Relaxed structures: Nb4P2O

Hydrostatic pressure was applied to Nb4P2O. The atoms and the lattice relaxed at each pressure.

Nb4P2O (P-6m2), at 2 GPa, relaxed in PBEsol (VASP):
{"group": "P-6m2", "cell": {"a": 3.462, "c": 10.264}, "sites": [["Nb", "1a", 0, 0, 0], ["Nb", "1d", "1/3", "2/3", 0.5], ["Nb", "2i", "2/3", "1/3", 0.2915], ["O", "1f", "2/3", "1/3", 0.5], ["P", "2h", "1/3", "2/3", 0.1495]]}

Nb4P2O (P-6m2), at 4 GPa, relaxed in PBEsol (VASP):
{"group": "P-6m2", "cell": {"a": 3.451, "c": 10.23}, "sites": [["Nb", "1a", 0, 0, 0], ["Nb", "1d", "1/3", "2/3", 0.5], ["Nb", "2i", "2/3", "1/3", 0.2913], ["O", "1f", "2/3", "1/3", 0.5], ["P", "2h", "1/3", "2/3", 0.1495]]}

Nb4P2O (P-6m2), at 8 GPa, relaxed in PBEsol (VASP):
{"group": "P-6m2", "cell": {"a": 3.432, "c": 10.163}, "sites": [["Nb", "1a", 0, 0, 0], ["Nb", "1d", "1/3", "2/3", 0.5], ["Nb", "2i", "2/3", "1/3", 0.2909], ["O", "1f", "2/3", "1/3", 0.5], ["P", "2h", "1/3", "2/3", 0.1493]]}
